Relaxed structures from a DFT study of these cases:
- a 2-atom Sn cluster on bare Si(100), with buckled dimers (p(2×2))
- a single Sn adatom on bare Si(100), with buckled dimers (p(2×2))
- a 3-atom Sn cluster on bare Si(100), with buckled dimers (p(2×2))
- a 4-atom Sn cluster on bare Si(100), with buckled dimers (p(2×2))
- a 5-atom Sn cluster on bare Si(100), with buckled dimers (p(2×2))
- a 6-atom Sn cluster on bare Si(100), with buckled dimers (p(2×2))

They can include metastable forms and reference structures, such as a clean host or a free molecule. Learned potentials proposed many of the starting structures, and made any amorphous part.

A slab (H16Si56Sn), relaxed in r2SCAN+rVV10 with the first 32 atoms held:
73
Lattice="10.8715 0 0 0 10.8715 0 0 0 27.7" pbc="T T F"
H 0.814 0.798 2.007
H 6.227 0.815 2
H 1.92 1.904 2.007
H 7.338 1.927 2
H 3.515 3.532 2.007
H 8.969 3.509 2
H 4.622 4.638 2.007
H 10.08 4.621 2
H 6.25 6.233 2.007
H 0.791 6.251 2
H 7.356 7.34 2.007
H 1.903 7.362 2
H 3.533 8.945 2
H 8.951 8.968 2.007
H 4.644 10.056 2
H 10.057 10.074 2.007
Si 0 0 2.928
Si 5.436 0 2.928
Si 2.718 2.718 2.928
Si 8.154 2.718 2.928
Si 0 5.436 2.928
Si 5.436 5.436 2.928
Si 2.718 8.154 2.928
Si 8.154 8.154 2.928
Si 4.077 1.359 4.287
Si 9.513 1.359 4.287
Si 1.359 4.077 4.287
Si 6.795 4.077 4.287
Si 4.077 6.795 4.287
Si 9.513 6.795 4.287
Si 1.359 9.513 4.287
Si 6.795 9.513 4.287
Si 8.133 0.029 5.649
Si 5.476 2.688 5.643
Si 10.837 2.733 5.641
Si 2.726 5.444 5.641
Si 8.166 5.422 5.642
Si 0.029 8.123 5.639
Si 5.392 8.194 5.647
Si 2.725 10.86 5.643
Si 1.339 1.354 6.93
Si 4.114 4.071 6.93
Si 6.771 6.804 6.912
Si 9.524 9.513 6.91
Si 6.808 1.372 7.106
Si 9.488 4.06 7.069
Si 1.388 6.786 7.057
Si 4.05 9.535 7.094
Si 2.712 2.725 8.227
Si 8.092 8.216 8.202
Si 5.483 5.419 8.276
Si 10.85 10.865 8.272
Si 0.022 5.41 8.402
Si 5.396 0.044 8.482
Si 8.147 2.738 8.541
Si 2.693 8.164 8.494
Si 9.438 6.857 9.538
Si 1.349 3.95 9.741
Si 4.159 6.766 9.731
Si 6.824 9.496 9.718
Si 9.637 1.34 9.765
Si 4.057 1.53 9.768
Si 6.708 4.148 9.838
Si 1.219 9.511 9.808
Si 1.993 0.735 10.511
Si 3.409 4.714 10.503
Si 8.651 10.386 10.849
Si 5.997 7.645 10.878
Si 7.701 5.994 10.971
Si 10.236 8.622 10.997
Si 0.418 2.308 11.172
Si 5 3.172 11.202
Sn 10.062 6.243 12.191

A slab (H16Si56Sn), relaxed in PBEsol with the first 32 atoms held:
73
Lattice="10.8715 0 0 0 10.8715 0 0 0 27.7" pbc="T T F"
H 0.814 0.798 2.007
H 6.227 0.815 2
H 1.92 1.904 2.007
H 7.338 1.927 2
H 3.515 3.532 2.007
H 8.969 3.509 2
H 4.622 4.638 2.007
H 10.08 4.621 2
H 6.25 6.233 2.007
H 0.791 6.251 2
H 7.356 7.34 2.007
H 1.903 7.362 2
H 3.533 8.945 2
H 8.951 8.968 2.007
H 4.644 10.056 2
H 10.057 10.074 2.007
Si 0 0 2.928
Si 5.436 0 2.928
Si 2.718 2.718 2.928
Si 8.154 2.718 2.928
Si 0 5.436 2.928
Si 5.436 5.436 2.928
Si 2.718 8.154 2.928
Si 8.154 8.154 2.928
Si 4.077 1.359 4.287
Si 9.513 1.359 4.287
Si 1.359 4.077 4.287
Si 6.795 4.077 4.287
Si 4.077 6.795 4.287
Si 9.513 6.795 4.287
Si 1.359 9.513 4.287
Si 6.795 9.513 4.287
Si 8.131 0.033 5.643
Si 5.476 2.683 5.645
Si 10.833 2.737 5.634
Si 2.728 5.439 5.637
Si 8.159 5.433 5.638
Si 0.038 8.114 5.635
Si 5.388 8.201 5.64
Si 2.721 10.86 5.638
Si 1.336 1.361 6.92
Si 4.112 4.067 6.93
Si 6.755 6.807 6.911
Si 9.526 9.51 6.888
Si 9.482 4.067 7.049
Si 6.812 1.366 7.105
Si 1.404 6.786 7.054
Si 4.049 9.542 7.08
Si 2.704 2.723 8.228
Si 8.08 8.242 8.188
Si 5.462 5.423 8.281
Si 10.858 10.845 8.253
Si 0.034 5.393 8.377
Si 5.4 0.037 8.474
Si 8.14 2.76 8.517
Si 2.74 8.138 8.482
Si 9.444 6.853 9.474
Si 9.664 1.403 9.744
Si 1.338 3.945 9.736
Si 6.69 9.372 9.742
Si 4.085 1.544 9.753
Si 6.708 4.161 9.822
Si 4.247 6.822 9.766
Si 1.27 9.505 9.754
Si 2.009 0.747 10.449
Si 3.42 4.757 10.412
Si 8.734 10.236 10.353
Si 7.595 6.118 10.829
Si 10.3 8.581 10.925
Si 0.432 2.309 11.217
Si 4.983 3.212 11.184
Si 5.876 7.737 11.268
Sn 9.927 6.218 12.134

A slab (H16Si56Sn), relaxed in rev-vdW-DF2 with the first 32 atoms held:
73
Lattice="10.8715 0 0 0 10.8715 0 0 0 27.7" pbc="T T F"
H 0.814 0.798 2.007
H 6.227 0.815 2
H 1.92 1.904 2.007
H 7.338 1.927 2
H 3.515 3.532 2.007
H 8.969 3.509 2
H 4.622 4.638 2.007
H 10.08 4.621 2
H 6.25 6.233 2.007
H 0.791 6.251 2
H 7.356 7.34 2.007
H 1.903 7.362 2
H 3.533 8.945 2
H 8.951 8.968 2.007
H 4.644 10.056 2
H 10.057 10.074 2.007
Si 0 0 2.928
Si 5.436 0 2.928
Si 2.718 2.718 2.928
Si 8.154 2.718 2.928
Si 0 5.436 2.928
Si 5.436 5.436 2.928
Si 2.718 8.154 2.928
Si 8.154 8.154 2.928
Si 4.077 1.359 4.287
Si 9.513 1.359 4.287
Si 1.359 4.077 4.287
Si 6.795 4.077 4.287
Si 4.077 6.795 4.287
Si 9.513 6.795 4.287
Si 1.359 9.513 4.287
Si 6.795 9.513 4.287
Si 8.13 0.032 5.66
Si 5.472 2.691 5.654
Si 10.835 2.735 5.652
Si 2.724 5.446 5.652
Si 8.162 5.427 5.653
Si 0.025 8.127 5.652
Si 5.392 8.195 5.658
Si 2.724 10.861 5.651
Si 1.339 1.356 6.949
Si 6.765 6.805 6.94
Si 9.518 9.517 6.936
Si 4.112 4.075 6.954
Si 6.805 1.375 7.122
Si 9.484 4.064 7.085
Si 1.386 6.789 7.074
Si 4.048 9.538 7.108
Si 8.084 8.221 8.243
Si 2.708 2.729 8.257
Si 5.478 5.422 8.314
Si 10.85 10.868 8.301
Si 0.019 5.414 8.426
Si 5.388 0.051 8.505
Si 2.692 8.168 8.515
Si 8.14 2.747 8.563
Si 9.434 6.855 9.577
Si 9.641 1.364 9.793
Si 4.062 1.542 9.805
Si 1.34 3.954 9.775
Si 4.153 6.778 9.773
Si 1.223 9.511 9.841
Si 6.804 9.505 9.765
Si 6.698 4.143 9.878
Si 1.992 0.743 10.553
Si 3.404 4.72 10.553
Si 8.656 10.394 10.862
Si 7.697 5.99 11.016
Si 5.98 7.659 10.957
Si 10.243 8.619 11.046
Si 0.401 2.332 11.248
Si 5.008 3.164 11.291
Sn 10.082 6.213 12.258

A slab (H16Si56Sn2), relaxed in r2SCAN+rVV10 with the first 32 atoms held:
74
Lattice="10.8715 0 0 0 10.8715 0 0 0 27.7" pbc="T T F"
H 0.814 0.798 2.007
H 6.227 0.815 2
H 1.92 1.904 2.007
H 7.338 1.927 2
H 3.515 3.532 2.007
H 8.969 3.509 2
H 4.622 4.638 2.007
H 10.08 4.621 2
H 6.25 6.233 2.007
H 0.791 6.251 2
H 7.356 7.34 2.007
H 1.903 7.362 2
H 3.533 8.945 2
H 8.951 8.968 2.007
H 4.644 10.056 2
H 10.057 10.074 2.007
Si 0 0 2.928
Si 5.436 0 2.928
Si 2.718 2.718 2.928
Si 8.154 2.718 2.928
Si 0 5.436 2.928
Si 5.436 5.436 2.928
Si 2.718 8.154 2.928
Si 8.154 8.154 2.928
Si 4.077 1.359 4.287
Si 9.513 1.359 4.287
Si 1.359 4.077 4.287
Si 6.795 4.077 4.287
Si 4.077 6.795 4.287
Si 9.513 6.795 4.287
Si 1.359 9.513 4.287
Si 6.795 9.513 4.287
Si 8.134 0.036 5.641
Si 8.174 5.396 5.641
Si 0.059 8.11 5.635
Si 5.382 8.196 5.637
Si 5.472 2.701 5.654
Si 10.835 2.738 5.657
Si 2.723 5.442 5.656
Si 2.71 10.867 5.656
Si 6.752 6.775 6.86
Si 9.56 9.527 6.857
Si 1.326 1.361 6.962
Si 4.108 4.077 6.957
Si 6.814 1.382 7.099
Si 9.495 4.06 7.105
Si 1.388 6.773 7.091
Si 4.044 9.534 7.086
Si 8.162 8.147 8.046
Si 2.72 2.719 8.263
Si 5.469 5.451 8.305
Si 10.819 10.868 8.304
Si 5.412 0.033 8.456
Si 0.024 5.407 8.471
Si 2.719 8.154 8.517
Si 8.151 2.721 8.573
Si 6.902 9.43 9.487
Si 9.414 6.885 9.556
Si 9.603 1.306 9.845
Si 4.09 1.506 9.794
Si 1.359 3.937 9.789
Si 6.679 4.124 9.837
Si 4.191 6.8 9.813
Si 1.252 9.53 9.794
Si 2.019 0.732 10.542
Si 3.428 4.715 10.548
Si 7.698 6.003 10.888
Si 6.074 7.756 10.911
Si 10.241 8.621 10.911
Si 8.551 10.302 10.909
Si 0.422 2.279 11.226
Si 5.014 3.155 11.249
Sn 6.577 9.751 12.746
Sn 8.647 7.613 12.858

A slab (H16Si56Sn2), relaxed in r2SCAN+rVV10 with the first 32 atoms held:
74
Lattice="10.8715 0 0 0 10.8715 0 0 0 27.7" pbc="T T F"
H 0.814 0.798 2.007
H 6.227 0.815 2
H 1.92 1.904 2.007
H 7.338 1.927 2
H 3.515 3.532 2.007
H 8.969 3.509 2
H 4.622 4.638 2.007
H 10.08 4.621 2
H 6.25 6.233 2.007
H 0.791 6.251 2
H 7.356 7.34 2.007
H 1.903 7.362 2
H 3.533 8.945 2
H 8.951 8.968 2.007
H 4.644 10.056 2
H 10.057 10.074 2.007
Si 0 0 2.928
Si 5.436 0 2.928
Si 2.718 2.718 2.928
Si 8.154 2.718 2.928
Si 0 5.436 2.928
Si 5.436 5.436 2.928
Si 2.718 8.154 2.928
Si 8.154 8.154 2.928
Si 4.077 1.359 4.287
Si 9.513 1.359 4.287
Si 1.359 4.077 4.287
Si 6.795 4.077 4.287
Si 4.077 6.795 4.287
Si 9.513 6.795 4.287
Si 1.359 9.513 4.287
Si 6.795 9.513 4.287
Si 8.155 0.012 5.636
Si 5.456 2.714 5.641
Si 10.834 2.754 5.649
Si 8.178 5.405 5.649
Si 2.693 5.468 5.649
Si 0.038 8.119 5.649
Si 5.414 8.159 5.64
Si 2.715 10.861 5.636
Si 1.325 1.358 6.928
Si 4.079 4.098 6.935
Si 6.791 6.775 6.933
Si 9.547 9.516 6.927
Si 6.836 1.39 7.033
Si 4.034 9.483 7.033
Si 9.509 4.087 7.114
Si 1.361 6.786 7.114
Si 2.622 2.803 8.21
Si 8.246 8.073 8.207
Si -0.001 0.002 8.291
Si 5.434 0.001 8.301
Si 5.434 5.439 8.295
Si 8.177 2.691 8.518
Si -0.001 5.437 8.53
Si 2.692 8.183 8.518
Si 4.023 1.431 9.51
Si 6.845 9.442 9.51
Si 9.65 1.328 9.811
Si 1.333 3.93 9.8
Si 6.751 4.131 9.771
Si 4.115 6.742 9.772
Si 9.537 6.946 9.798
Si 1.219 9.545 9.812
Si 2.104 0.654 10.753
Si 8.763 10.22 10.753
Si 4.882 3.198 10.871
Si 3.188 4.883 10.877
Si 7.677 5.994 10.87
Si 5.983 7.679 10.872
Si 0.417 2.294 11.263
Si 10.451 8.581 11.262
Sn 4.312 1.006 12.268
Sn 6.556 9.871 12.267

A slab (H16Si56Sn2), relaxed in r2SCAN+rVV10 with the first 32 atoms held:
74
Lattice="10.8715 0 0 0 10.8715 0 0 0 27.7" pbc="T T F"
H 0.814 0.798 2.007
H 6.227 0.815 2
H 1.92 1.904 2.007
H 7.338 1.927 2
H 3.515 3.532 2.007
H 8.969 3.509 2
H 4.622 4.638 2.007
H 10.08 4.621 2
H 6.25 6.233 2.007
H 0.791 6.251 2
H 7.356 7.34 2.007
H 1.903 7.362 2
H 3.533 8.945 2
H 8.951 8.968 2.007
H 4.644 10.056 2
H 10.057 10.074 2.007
Si 0 0 2.928
Si 5.436 0 2.928
Si 2.718 2.718 2.928
Si 8.154 2.718 2.928
Si 0 5.436 2.928
Si 5.436 5.436 2.928
Si 2.718 8.154 2.928
Si 8.154 8.154 2.928
Si 4.077 1.359 4.287
Si 9.513 1.359 4.287
Si 1.359 4.077 4.287
Si 6.795 4.077 4.287
Si 4.077 6.795 4.287
Si 9.513 6.795 4.287
Si 1.359 9.513 4.287
Si 6.795 9.513 4.287
Si 8.116 0.021 5.637
Si 10.831 2.771 5.633
Si 0.04 8.104 5.636
Si 5.419 8.189 5.649
Si 2.753 10.852 5.638
Si 5.455 2.682 5.654
Si 2.712 5.428 5.651
Si 8.162 5.44 5.65
Si 1.376 1.403 6.865
Si 9.491 9.472 6.867
Si 4.076 4.045 6.96
Si 6.796 6.826 6.952
Si 6.779 1.342 7.101
Si 9.492 4.107 7.086
Si 1.378 6.761 7.083
Si 4.099 9.531 7.093
Si 10.851 0.021 8.06
Si 2.708 2.675 8.304
Si 5.434 5.442 8.25
Si 8.163 8.19 8.299
Si 2.755 8.125 8.446
Si 8.125 2.744 8.462
Si 0.002 5.433 8.512
Si 5.441 10.866 8.562
Si 1.276 9.615 9.485
Si 9.599 1.27 9.565
Si 4.031 1.456 9.832
Si 1.37 3.967 9.803
Si 6.65 4.085 9.773
Si 4.225 6.803 9.782
Si 9.504 6.901 9.801
Si 6.843 9.399 9.835
Si 3.443 4.739 10.527
Si 7.42 6.15 10.533
Si 2.132 0.453 10.846
Si 0.445 2.104 10.932
Si 10.417 8.807 10.866
Si 8.702 10.436 10.888
Si 4.992 3.155 11.192
Si 5.868 7.731 11.225
Sn 1.633 9.249 12.565
Sn 10.339 0.461 12.887

A slab (H16Si56Sn2), relaxed in PBEsol with the first 32 atoms held:
74
Lattice="10.8715 0 0 0 10.8715 0 0 0 27.7" pbc="T T F"
H 0.814 0.798 2.007
H 6.227 0.815 2
H 1.92 1.904 2.007
H 7.338 1.927 2
H 3.515 3.532 2.007
H 8.969 3.509 2
H 4.622 4.638 2.007
H 10.08 4.621 2
H 6.25 6.233 2.007
H 0.791 6.251 2
H 7.356 7.34 2.007
H 1.903 7.362 2
H 3.533 8.945 2
H 8.951 8.968 2.007
H 4.644 10.056 2
H 10.057 10.074 2.007
Si 0 0 2.928
Si 5.436 0 2.928
Si 2.718 2.718 2.928
Si 8.154 2.718 2.928
Si 0 5.436 2.928
Si 5.436 5.436 2.928
Si 2.718 8.154 2.928
Si 8.154 8.154 2.928
Si 4.077 1.359 4.287
Si 9.513 1.359 4.287
Si 1.359 4.077 4.287
Si 6.795 4.077 4.287
Si 4.077 6.795 4.287
Si 9.513 6.795 4.287
Si 1.359 9.513 4.287
Si 6.795 9.513 4.287
Si 8.158 0.01 5.63
Si 5.456 2.714 5.636
Si 10.832 2.756 5.646
Si 8.179 5.404 5.645
Si 2.694 5.467 5.645
Si 0.041 8.116 5.646
Si 5.417 8.157 5.636
Si 2.715 10.861 5.63
Si 1.323 1.355 6.921
Si 4.081 4.098 6.931
Si 6.793 6.774 6.931
Si 9.55 9.517 6.92
Si 6.843 1.393 7.019
Si 4.03 9.478 7.019
Si 9.509 4.088 7.106
Si 1.364 6.783 7.106
Si 2.621 2.803 8.2
Si 8.254 8.068 8.201
Si 0.001 0 8.283
Si 5.437 -0.001 8.268
Si 5.437 5.435 8.292
Si 8.185 2.686 8.503
Si 0.001 5.436 8.515
Si 2.688 8.184 8.503
Si 4.035 1.425 9.479
Si 6.839 9.445 9.479
Si 9.663 1.339 9.797
Si 1.312 3.913 9.786
Si 6.76 4.122 9.751
Si 4.115 6.749 9.751
Si 9.561 6.957 9.786
Si 1.21 9.532 9.797
Si 2.096 0.66 10.685
Si 8.778 10.21 10.685
Si 4.888 3.189 10.846
Si 3.201 4.857 10.793
Si 7.674 6.012 10.797
Si 5.987 7.68 10.847
Si 0.425 2.282 11.27
Si 10.45 8.588 11.271
Sn 4.301 0.99 12.233
Sn 6.574 9.88 12.233

A slab (H16Si56Sn2), relaxed in rev-vdW-DF2 with the first 32 atoms held:
74
Lattice="10.8715 0 0 0 10.8715 0 0 0 27.7" pbc="T T F"
H 0.814 0.798 2.007
H 6.227 0.815 2
H 1.92 1.904 2.007
H 7.338 1.927 2
H 3.515 3.532 2.007
H 8.969 3.509 2
H 4.622 4.638 2.007
H 10.08 4.621 2
H 6.25 6.233 2.007
H 0.791 6.251 2
H 7.356 7.34 2.007
H 1.903 7.362 2
H 3.533 8.945 2
H 8.951 8.968 2.007
H 4.644 10.056 2
H 10.057 10.074 2.007
Si 0 0 2.928
Si 5.436 0 2.928
Si 2.718 2.718 2.928
Si 8.154 2.718 2.928
Si 0 5.436 2.928
Si 5.436 5.436 2.928
Si 2.718 8.154 2.928
Si 8.154 8.154 2.928
Si 4.077 1.359 4.287
Si 9.513 1.359 4.287
Si 1.359 4.077 4.287
Si 6.795 4.077 4.287
Si 4.077 6.795 4.287
Si 9.513 6.795 4.287
Si 1.359 9.513 4.287
Si 6.795 9.513 4.287
Si 8.156 0.011 5.644
Si 5.456 2.713 5.65
Si 2.717 10.861 5.644
Si 10.834 2.753 5.659
Si 8.178 5.404 5.658
Si 2.694 5.467 5.658
Si 0.038 8.119 5.659
Si 5.417 8.158 5.65
Si 1.325 1.355 6.945
Si 9.547 9.517 6.945
Si 6.836 1.388 7.048
Si 4.079 4.096 6.954
Si 6.793 6.776 6.955
Si 4.037 9.484 7.048
Si 9.509 4.086 7.128
Si 1.363 6.786 7.129
Si 2.62 2.802 8.239
Si 8.253 8.069 8.239
Si 0 0 8.318
Si 5.437 0 8.328
Si 5.437 5.435 8.323
Si 8.178 2.686 8.537
Si 0 5.436 8.549
Si 2.695 8.185 8.537
Si 4.025 1.429 9.548
Si 6.848 9.442 9.547
Si 9.655 1.338 9.842
Si 1.32 3.927 9.837
Si 6.761 4.129 9.801
Si 4.114 6.744 9.801
Si 9.551 6.944 9.838
Si 1.217 9.533 9.842
Si 2.091 0.658 10.774
Si 8.782 10.213 10.774
Si 4.879 3.206 10.907
Si 3.175 4.894 10.922
Si 7.702 5.974 10.931
Si 5.998 7.662 10.906
Si 0.397 2.309 11.34
Si 10.476 8.562 11.341
Sn 4.298 1.012 12.348
Sn 6.576 9.858 12.347

A slab (H16Si56Sn3), relaxed in r2SCAN+rVV10 with the first 32 atoms held:
75
Lattice="10.8715 0 0 0 10.8715 0 0 0 27.7" pbc="T T F"
H 0.814 0.798 2.007
H 6.227 0.815 2
H 1.92 1.904 2.007
H 7.338 1.927 2
H 3.515 3.532 2.007
H 8.969 3.509 2
H 4.622 4.638 2.007
H 10.08 4.621 2
H 6.25 6.233 2.007
H 0.791 6.251 2
H 7.356 7.34 2.007
H 1.903 7.362 2
H 3.533 8.945 2
H 8.951 8.968 2.007
H 4.644 10.056 2
H 10.057 10.074 2.007
Si 0 0 2.928
Si 5.436 0 2.928
Si 2.718 2.718 2.928
Si 8.154 2.718 2.928
Si 0 5.436 2.928
Si 5.436 5.436 2.928
Si 2.718 8.154 2.928
Si 8.154 8.154 2.928
Si 4.077 1.359 4.287
Si 9.513 1.359 4.287
Si 1.359 4.077 4.287
Si 6.795 4.077 4.287
Si 4.077 6.795 4.287
Si 9.513 6.795 4.287
Si 1.359 9.513 4.287
Si 6.795 9.513 4.287
Si 8.132 0.001 5.645
Si 5.446 2.679 5.644
Si 10.866 2.745 5.644
Si 8.188 5.431 5.644
Si 2.677 5.462 5.64
Si 0.013 8.114 5.646
Si 5.406 8.2 5.639
Si 2.753 10.864 5.646
Si 1.392 1.38 6.93
Si 4.024 4.042 6.903
Si 6.827 6.855 6.903
Si 9.496 9.474 6.932
Si 6.77 1.317 7.073
Si 9.551 4.106 7.072
Si 1.348 6.793 7.099
Si 4.075 9.527 7.098
Si 5.385 5.489 8.067
Si 0.035 10.837 8.152
Si 2.682 2.753 8.34
Si 8.12 8.189 8.343
Si 8.19 2.682 8.362
Si 2.7 8.173 8.476
Si 0.022 5.442 8.554
Si 5.43 10.849 8.554
Si 6.714 4.159 9.428
Si 9.617 1.252 9.558
Si 4.165 6.706 9.611
Si 1.267 9.602 9.739
Si 3.972 1.406 9.794
Si 9.467 6.9 9.796
Si 1.396 4.004 9.903
Si 6.869 9.476 9.905
Si 4.95 3.313 10.757
Si 7.56 5.921 10.76
Si 2.08 0.579 10.931
Si 10.293 8.791 10.936
Si 0.299 2.216 11.041
Si 3.302 5.001 10.979
Si 5.872 7.569 10.979
Si 8.656 10.572 11.043
Sn 7.137 3.733 12.275
Sn 9.241 1.63 12.987
Sn 4.958 5.914 12.994

A slab (H16Si56Sn3), relaxed in r2SCAN+rVV10 with the first 32 atoms held:
75
Lattice="10.8715 0 0 0 10.8715 0 0 0 27.7" pbc="T T F"
H 0.814 0.798 2.007
H 6.227 0.815 2
H 1.92 1.904 2.007
H 7.338 1.927 2
H 3.515 3.532 2.007
H 8.969 3.509 2
H 4.622 4.638 2.007
H 10.08 4.621 2
H 6.25 6.233 2.007
H 0.791 6.251 2
H 7.356 7.34 2.007
H 1.903 7.362 2
H 3.533 8.945 2
H 8.951 8.968 2.007
H 4.644 10.056 2
H 10.057 10.074 2.007
Si 0 0 2.928
Si 5.436 0 2.928
Si 2.718 2.718 2.928
Si 8.154 2.718 2.928
Si 0 5.436 2.928
Si 5.436 5.436 2.928
Si 2.718 8.154 2.928
Si 8.154 8.154 2.928
Si 4.077 1.359 4.287
Si 9.513 1.359 4.287
Si 1.359 4.077 4.287
Si 6.795 4.077 4.287
Si 4.077 6.795 4.287
Si 9.513 6.795 4.287
Si 1.359 9.513 4.287
Si 6.795 9.513 4.287
Si 8.133 0.04 5.638
Si 10.836 2.74 5.644
Si 8.165 5.419 5.636
Si 0.038 8.117 5.643
Si 5.383 8.195 5.632
Si 2.734 10.856 5.641
Si 5.476 2.682 5.655
Si 2.726 5.439 5.655
Si 1.351 1.359 6.919
Si 6.747 6.793 6.878
Si 9.525 9.526 6.88
Si 4.119 4.065 6.953
Si 6.81 1.357 7.119
Si 9.49 4.075 7.077
Si 1.389 6.781 7.083
Si 4.061 9.532 7.096
Si 8.085 8.212 8.118
Si 2.709 2.716 8.249
Si 10.869 10.86 8.248
Si 5.477 5.432 8.295
Si 0.016 5.411 8.446
Si 8.155 2.741 8.534
Si 2.746 8.13 8.504
Si 5.43 10.869 8.512
Si 9.358 6.867 9.493
Si 9.677 1.358 9.736
Si 6.767 9.315 9.728
Si 4.081 1.505 9.779
Si 1.357 3.942 9.776
Si 6.699 4.125 9.849
Si 4.257 6.812 9.796
Si 1.283 9.522 9.775
Si 2.019 0.735 10.53
Si 3.425 4.762 10.491
Si 8.627 10.376 10.713
Si 7.593 6.099 10.837
Si 10.238 8.598 10.827
Si 0.416 2.284 11.222
Si 4.981 3.181 11.203
Si 5.867 7.766 11.291
Sn 9.171 6.904 12.845
Sn 9.308 9.904 13.168
Sn 9.463 8.114 15.364

A slab (H16Si56Sn3), relaxed in PBEsol with the first 32 atoms held:
75
Lattice="10.8715 0 0 0 10.8715 0 0 0 27.7" pbc="T T F"
H 0.814 0.798 2.007
H 6.227 0.815 2
H 1.92 1.904 2.007
H 7.338 1.927 2
H 3.515 3.532 2.007
H 8.969 3.509 2
H 4.622 4.638 2.007
H 10.08 4.621 2
H 6.25 6.233 2.007
H 0.791 6.251 2
H 7.356 7.34 2.007
H 1.903 7.362 2
H 3.533 8.945 2
H 8.951 8.968 2.007
H 4.644 10.056 2
H 10.057 10.074 2.007
Si 0 0 2.928
Si 5.436 0 2.928
Si 2.718 2.718 2.928
Si 8.154 2.718 2.928
Si 0 5.436 2.928
Si 5.436 5.436 2.928
Si 2.718 8.154 2.928
Si 8.154 8.154 2.928
Si 4.077 1.359 4.287
Si 9.513 1.359 4.287
Si 1.359 4.077 4.287
Si 6.795 4.077 4.287
Si 4.077 6.795 4.287
Si 9.513 6.795 4.287
Si 1.359 9.513 4.287
Si 6.795 9.513 4.287
Si 5.45 2.676 5.641
Si 10.869 2.74 5.641
Si 8.189 5.429 5.64
Si 2.678 5.463 5.635
Si 0.015 8.113 5.643
Si 5.403 8.2 5.633
Si 2.752 10.863 5.643
Si 8.137 10.869 5.643
Si 1.393 1.378 6.934
Si 4.019 4.034 6.894
Si 6.832 6.861 6.892
Si 9.499 9.471 6.934
Si 6.772 1.31 7.067
Si 9.557 4.105 7.061
Si 1.35 6.79 7.09
Si 4.076 9.525 7.087
Si 5.379 5.496 8.04
Si 0.042 10.829 8.163
Si 8.198 2.678 8.345
Si 2.683 2.753 8.338
Si 8.121 8.187 8.341
Si 0.032 5.431 8.538
Si 2.702 8.171 8.46
Si 5.431 10.84 8.539
Si 6.72 4.16 9.389
Si 9.615 1.254 9.55
Si 4.166 6.707 9.589
Si 1.297 9.605 9.741
Si 3.969 1.389 9.772
Si 9.477 6.886 9.767
Si 1.401 4.001 9.894
Si 6.863 9.47 9.891
Si 4.944 3.312 10.697
Si 7.553 5.93 10.716
Si 10.275 8.807 10.841
Si 2.094 0.579 10.939
Si 0.322 2.205 11.016
Si 3.31 4.997 10.952
Si 5.867 7.566 10.965
Si 8.653 10.556 11.011
Sn 7.131 3.733 12.222
Sn 9.241 1.638 12.919
Sn 4.979 5.881 12.961

A slab (H16Si56Sn3), relaxed in rev-vdW-DF2 with the first 32 atoms held:
75
Lattice="10.8715 0 0 0 10.8715 0 0 0 27.7" pbc="T T F"
H 0.814 0.798 2.007
H 6.227 0.815 2
H 1.92 1.904 2.007
H 7.338 1.927 2
H 3.515 3.532 2.007
H 8.969 3.509 2
H 4.622 4.638 2.007
H 10.08 4.621 2
H 6.25 6.233 2.007
H 0.791 6.251 2
H 7.356 7.34 2.007
H 1.903 7.362 2
H 3.533 8.945 2
H 8.951 8.968 2.007
H 4.644 10.056 2
H 10.057 10.074 2.007
Si 0 0 2.928
Si 5.436 0 2.928
Si 2.718 2.718 2.928
Si 8.154 2.718 2.928
Si 0 5.436 2.928
Si 5.436 5.436 2.928
Si 2.718 8.154 2.928
Si 8.154 8.154 2.928
Si 4.077 1.359 4.287
Si 9.513 1.359 4.287
Si 1.359 4.077 4.287
Si 6.795 4.077 4.287
Si 4.077 6.795 4.287
Si 9.513 6.795 4.287
Si 1.359 9.513 4.287
Si 6.795 9.513 4.287
Si 2.677 5.462 5.648
Si 5.406 8.199 5.649
Si 8.134 0 5.657
Si 5.446 2.679 5.654
Si 10.868 2.741 5.657
Si 8.189 5.429 5.654
Si 0.012 8.116 5.656
Si 2.753 10.864 5.656
Si 4.02 4.04 6.921
Si 6.829 6.854 6.921
Si 1.394 1.376 6.957
Si 9.499 9.475 6.957
Si 6.773 1.319 7.09
Si 9.55 4.103 7.091
Si 1.348 6.793 7.112
Si 4.076 9.527 7.113
Si 5.378 5.493 8.09
Si 0.036 10.836 8.195
Si 8.19 2.682 8.396
Si 2.682 2.753 8.373
Si 8.119 8.19 8.373
Si 2.699 8.173 8.495
Si 0.025 5.439 8.575
Si 5.434 10.848 8.574
Si 6.709 4.16 9.466
Si 9.616 1.256 9.606
Si 4.16 6.711 9.644
Si 3.977 1.399 9.826
Si 9.474 6.896 9.826
Si 1.277 9.593 9.786
Si 1.393 4.006 9.94
Si 6.866 9.479 9.94
Si 4.944 3.315 10.805
Si 7.557 5.928 10.798
Si 2.096 0.57 10.986
Si 3.29 5.017 11.035
Si 5.856 7.581 11.031
Si 10.301 8.776 10.989
Si 0.306 2.216 11.093
Si 8.655 10.566 11.095
Sn 7.136 3.736 12.357
Sn 9.26 1.61 13.075
Sn 4.936 5.937 13.084
